Relaxed structures: Cmcm Nb2B3(010) on P21 Te2O5(001)

7 cells of Nb2B3(010) on 3 of Te2O5(001), with [102] along [1-10]; the film is strained by +4.0% and +0.5% in the plane and −1.0% along its normal. The learned potential PET-MAD placed the film on the substrate, for up to three pairs of terminations. DFT then relaxed up to 6 Å on each side of the interface, with the rest of the substrate held and the rest of the film rigid, and the same atoms of each slab alone.

The interface (84 B, 56 Nb, 90 O and 36 Te atoms), relaxed in r2SCAN+rVV10:
266
Lattice="4.6808 5.3706 0 -9.3615 5.3706 0 0 0 56" pbc="T T F"
O -7.599 6.211 7.207
O -2.918 6.211 7.207
O 1.762 6.211 7.207
Te 0.272 1.297 8.092
Te -4.409 6.667 8.092
Te 0.272 6.667 8.092
O -3.73 2.681 9.32
O 0.951 2.681 9.32
O -3.73 8.052 9.32
O -8.939 5.297 9.474
O -4.258 5.297 9.474
O 0.422 5.297 9.474
O -1.682 1.237 10.292
O -6.292 3.908 10.328
O -1.611 3.908 10.328
O 3.069 3.908 10.328
O -6.363 6.608 10.292
O -1.682 6.608 10.292
Te -2.852 2.623 11.004
Te 1.829 2.623 11.004
Te -2.852 7.994 11.004
Te -5.209 5.284 11.152
Te -0.529 5.284 11.152
Te 4.152 5.284 11.152
O 0.676 1.296 11.848
O -3.947 3.983 11.823
O 0.733 3.983 11.823
O -4.005 6.667 11.848
O 0.676 6.667 11.848
O -3.947 9.354 11.823
O -1.886 2.541 12.664
O -6.567 7.911 12.664
O -1.886 7.911 12.664
O -6.036 5.239 12.845
O -1.356 5.239 12.845
O 3.325 5.239 12.845
Te -7.012 6.62 14.025
Te -2.331 6.62 14.025
Te 2.35 6.62 14.025
O -0.688 1.565 14.861
O -5.369 6.936 14.861
O -0.688 6.936 14.861
O -3.029 2.97 14.959
O 1.652 2.97 14.959
O -3.029 8.341 14.959
Te -4.672 3.286 15.795
Te 0.009 3.286 15.795
Te -4.672 8.656 15.795
O -3.696 4.667 16.974
O 0.985 4.667 16.974
O -3.696 10.037 16.974
O 0.438 2.013 17.157
O -4.242 7.383 17.157
O 0.438 7.383 17.157
O -1.616 3.296 17.958
O -6.311 5.987 17.996
O -1.63 5.987 17.996
O 3.051 5.987 17.996
O -6.297 8.667 17.958
O -1.616 8.667 17.958
Te -7.526 4.66 18.627
Te -2.845 4.66 18.627
Te 1.836 4.66 18.627
Te -0.505 1.944 18.82
Te -5.186 7.314 18.82
Te -0.505 7.314 18.82
O -3.957 3.308 19.489
O 0.724 3.308 19.489
O -8.651 5.987 19.451
O -3.97 5.987 19.451
O 0.71 5.987 19.451
O -3.957 8.679 19.489
O -6.583 4.591 20.29
O -1.902 4.591 20.29
O 2.779 4.591 20.29
O -1.356 1.937 20.472
O -6.036 7.308 20.472
O -1.356 7.308 20.472
Te -2.331 3.318 21.652
Te 2.349 3.318 21.652
Te -2.331 8.689 21.652
O -5.369 3.634 22.488
O -0.688 3.634 22.488
O -5.369 9.004 22.488
O -7.709 5.039 22.586
O -3.029 5.039 22.586
O 1.652 5.039 22.586
Te -4.672 5.354 23.422
Te 0.009 5.354 23.422
Te -4.672 10.725 23.422
O -3.663 6.706 24.602
O 0.985 6.701 24.639
O 0.976 1.315 24.669
O -4.267 4.034 24.744
O 0.405 4.055 24.779
O -4.286 9.407 24.767
O -6.475 5.142 25.586
O 2.944 5.207 25.595
O -1.541 2.517 25.664
O -1.79 5.16 25.703
O -6.226 7.849 25.685
O -1.512 7.812 25.662
Te -7.545 6.605 26.348
Te 1.818 6.628 26.322
Te -2.891 6.652 26.304
Te -5.213 3.917 26.393
Te -5.218 9.302 26.435
Te -0.495 3.923 26.464
O -4.241 5.466 27.016
O 0.803 2.693 27.112
O -3.846 2.763 27.054
O -8.805 5.372 27.144
O 0.562 5.399 27.142
O -3.866 8.111 27.073
O -1.976 1.306 28.013
O -6.648 6.495 28.031
O -6.03 3.79 28.091
O 3.285 3.981 28.106
O -2.091 6.498 28.083
O -1.219 3.86 28.25
Te -2.636 4.923 29.108
Te -6.714 5.078 29.494
Te 3.435 5.546 29.471
O -3.907 2.621 30.075
O 1.317 2.984 30.108
O -4.488 7.614 30.089
Nb -0.672 8.309 31.33
Nb 1.059 1.512 31.378
Nb -2.431 2.258 31.369
Nb 1.755 4.351 31.381
Nb -4.899 6.208 31.365
Nb -4.226 9.071 31.361
Nb -1.588 5.276 31.623
B -0.354 3.359 32.311
B -3.61 4.199 32.313
B -6.935 4.911 32.265
B 3.784 5.669 32.265
B 0.442 6.371 32.299
B -2.799 7.212 32.289
B -6.259 7.976 32.327
B -0.596 1.821 33.13
B 3.453 4.146 33.126
B -6.599 6.43 33.12
B -2.555 8.753 33.113
B -3.92 2.602 33.155
B 0.116 4.869 33.168
B -3.264 5.708 33.165
Nb 1.414 2.988 34.044
Nb -8.595 5.288 34.046
Nb -4.571 7.598 34.036
Nb -1.927 3.737 34.071
Nb -5.27 4.543 34.052
Nb 2.11 6.037 34.055
Nb -1.224 6.862 34.073
B -0.579 1.827 34.947
B 3.437 4.14 34.943
B -6.587 6.438 34.942
B -2.576 8.753 34.941
B -3.918 2.606 34.96
B 0.103 4.9 34.964
B -3.254 5.683 34.962
B -0.24 3.365 35.836
B -3.594 4.142 35.844
B -6.929 4.906 35.834
B 3.775 5.671 35.836
B 0.443 6.438 35.845
B -2.914 7.218 35.835
B -6.255 7.973 35.823
Nb 1.101 1.454 36.714
Nb -2.243 2.221 36.714
Nb 1.77 4.523 36.714
Nb -1.574 5.29 36.714
Nb -4.917 6.057 36.714
Nb -0.905 8.359 36.714
Nb -4.249 9.126 36.714
B -0.238 3.372 37.626
B -3.581 4.139 37.626
B -6.925 4.906 37.626
B 3.774 5.673 37.626
B 0.431 6.441 37.626
B -2.913 7.208 37.626
B -6.256 7.975 37.626
B -0.574 1.838 38.585
B -3.917 2.605 38.585
B 3.438 4.14 38.585
B 0.095 4.907 38.585
B -3.249 5.674 38.585
B -6.592 6.441 38.585
B -2.58 8.743 38.585
Nb 1.433 2.989 39.287
Nb -1.91 3.756 39.287
Nb -5.254 4.524 39.287
Nb -8.597 5.291 39.287
Nb 2.102 6.058 39.287
Nb -1.242 6.825 39.287
Nb -4.585 7.593 39.287
Nb -0.574 1.838 41.138
Nb -3.918 2.605 41.138
Nb 3.438 4.139 41.138
Nb 0.094 4.907 41.138
Nb -3.249 5.674 41.138
Nb -6.592 6.441 41.138
Nb -2.58 8.743 41.138
B 1.432 2.987 41.839
B -1.911 3.755 41.839
B -5.255 4.522 41.839
B -8.598 5.289 41.839
B 2.101 6.056 41.839
B -1.243 6.824 41.839
B -4.586 7.591 41.839
B 1.099 1.453 42.799
B -2.244 2.22 42.799
B 1.768 4.522 42.799
B -1.575 5.289 42.799
B -4.919 6.057 42.799
B -0.907 8.358 42.799
B -4.25 9.126 42.799
Nb -0.237 3.371 43.709
Nb -3.58 4.138 43.709
Nb -6.923 4.905 43.709
Nb 3.775 5.673 43.709
Nb 0.432 6.44 43.709
Nb -2.911 7.207 43.709
Nb -6.255 7.974 43.709
B 1.099 1.451 44.569
B -2.244 2.219 44.569
B 1.768 4.52 44.569
B -1.575 5.287 44.569
B -4.919 6.055 44.569
B -0.907 8.356 44.569
B -4.25 9.124 44.569
B 1.435 2.987 45.451
B -1.909 3.754 45.451
B -5.252 4.521 45.451
B -8.596 5.288 45.451
B 2.103 6.056 45.451
B -1.24 6.823 45.451
B -4.584 7.59 45.451
Nb -0.572 1.836 46.328
Nb -3.915 2.603 46.328
Nb 3.44 4.137 46.328
Nb 0.097 4.904 46.328
Nb -3.246 5.672 46.328
Nb -6.59 6.439 46.328
Nb -2.578 8.741 46.328
B 1.435 2.987 47.232
B -1.909 3.754 47.232
B -5.252 4.522 47.232
B -8.596 5.289 47.232
B 2.103 6.056 47.232
B -1.24 6.823 47.232
B -4.583 7.59 47.232
B 1.098 1.452 48.166
B -2.245 2.22 48.166
B 1.767 4.521 48.166
B -1.577 5.288 48.166
B -4.92 6.056 48.166
B -0.908 8.357 48.166
B -4.251 9.125 48.166
Nb -0.238 3.369 48.832
Nb -3.582 4.136 48.832
Nb -6.925 4.904 48.832
Nb 3.774 5.671 48.832
Nb 0.43 6.438 48.832
Nb -2.913 7.205 48.832
Nb -6.256 7.973 48.832

The strained slab of Cmcm Nb2B3(010) alone (84 B and 56 Nb atoms), relaxed in r2SCAN+rVV10:
140
Lattice="4.6808 5.3706 0 -9.3615 5.3706 0 0 0 30.72" pbc="T T F"
Nb 1.096 1.459 6.713
Nb -2.247 2.226 6.713
Nb 1.765 4.528 6.713
Nb -1.578 5.295 6.713
Nb -4.922 6.062 6.713
Nb -0.91 8.364 6.713
Nb -4.253 9.131 6.713
B -0.241 3.377 7.369
B -3.584 4.144 7.369
B -6.928 4.912 7.369
B 3.771 5.679 7.369
B 0.428 6.446 7.369
B -2.916 7.213 7.369
B -6.259 7.981 7.369
B -0.575 1.843 8.277
B -3.919 2.61 8.277
B 3.437 4.144 8.277
B 0.093 4.912 8.277
B -3.25 5.679 8.277
B -6.593 6.446 8.277
B -2.581 8.748 8.277
Nb 1.431 2.994 9.204
Nb -1.912 3.761 9.204
Nb -5.256 4.528 9.204
Nb -8.599 5.296 9.204
Nb 2.1 6.063 9.204
Nb -1.244 6.83 9.204
Nb -4.587 7.597 9.204
B -0.575 1.843 10.103
B -3.918 2.61 10.103
B 3.437 4.145 10.103
B 0.094 4.912 10.103
B -3.25 5.679 10.103
B -6.593 6.446 10.103
B -2.581 8.748 10.103
B -0.241 3.377 10.983
B -3.584 4.145 10.983
B -6.928 4.912 10.983
B 3.771 5.679 10.983
B 0.428 6.446 10.983
B -2.915 7.213 10.983
B -6.259 7.981 10.983
Nb 1.097 1.459 11.863
Nb -2.246 2.226 11.863
Nb 1.766 4.528 11.863
Nb -1.578 5.295 11.863
Nb -4.921 6.063 11.863
Nb -0.909 8.364 11.863
Nb -4.252 9.132 11.863
B -0.242 3.377 12.775
B -3.585 4.145 12.775
B -6.929 4.912 12.775
B 3.77 5.679 12.775
B 0.427 6.446 12.775
B -2.917 7.213 12.775
B -6.26 7.981 12.775
B -0.578 1.843 13.735
B -3.921 2.611 13.735
B 3.434 4.145 13.735
B 0.091 4.912 13.735
B -3.252 5.68 13.735
B -6.596 6.447 13.735
B -2.584 8.749 13.735
Nb 1.429 2.995 14.436
Nb -1.914 3.762 14.436
Nb -5.258 4.529 14.436
Nb -8.601 5.296 14.436
Nb 2.098 6.064 14.436
Nb -1.246 6.831 14.436
Nb -4.589 7.598 14.436
Nb -0.578 1.843 16.287
Nb -3.921 2.611 16.287
Nb 3.434 4.145 16.287
Nb 0.091 4.912 16.287
Nb -3.253 5.679 16.287
Nb -6.596 6.447 16.287
Nb -2.584 8.748 16.287
B 1.428 2.993 16.988
B -1.915 3.76 16.988
B -5.258 4.527 16.988
B -8.602 5.295 16.988
B 2.097 6.062 16.988
B -1.246 6.829 16.988
B -4.59 7.596 16.988
B 1.095 1.459 17.948
B -2.248 2.226 17.948
B 1.764 4.528 17.948
B -1.579 5.295 17.948
B -4.923 6.062 17.948
B -0.911 8.364 17.948
B -4.254 9.131 17.948
Nb -0.24 3.376 18.858
Nb -3.584 4.144 18.858
Nb -6.927 4.911 18.858
Nb 3.772 5.678 18.858
Nb 0.428 6.445 18.858
Nb -2.915 7.213 18.858
Nb -6.258 7.98 18.858
B 1.095 1.457 19.718
B -2.248 2.224 19.718
B 1.764 4.526 19.718
B -1.579 5.293 19.718
B -4.923 6.06 19.718
B -0.911 8.362 19.718
B -4.254 9.129 19.718
B 1.431 2.992 20.6
B -1.913 3.759 20.6
B -5.256 4.527 20.6
B -8.599 5.294 20.6
B 2.099 6.061 20.6
B -1.244 6.828 20.6
B -4.587 7.596 20.6
Nb -0.575 1.841 21.478
Nb -3.919 2.608 21.478
Nb 3.437 4.143 21.478
Nb 0.093 4.91 21.478
Nb -3.25 5.677 21.478
Nb -6.593 6.444 21.478
Nb -2.581 8.746 21.478
B 1.431 2.993 22.381
B -1.913 3.76 22.381
B -5.256 4.527 22.381
B -8.599 5.294 22.381
B 2.099 6.061 22.381
B -1.244 6.829 22.381
B -4.587 7.596 22.381
B 1.094 1.458 23.315
B -2.249 2.225 23.315
B 1.763 4.527 23.315
B -1.58 5.294 23.315
B -4.924 6.061 23.315
B -0.912 8.363 23.315
B -4.255 9.13 23.315
Nb -0.242 3.375 23.981
Nb -3.586 4.142 23.981
Nb -6.929 4.909 23.981
Nb 3.77 5.676 23.981
Nb 0.427 6.444 23.981
Nb -2.917 7.211 23.981
Nb -6.26 7.978 23.981
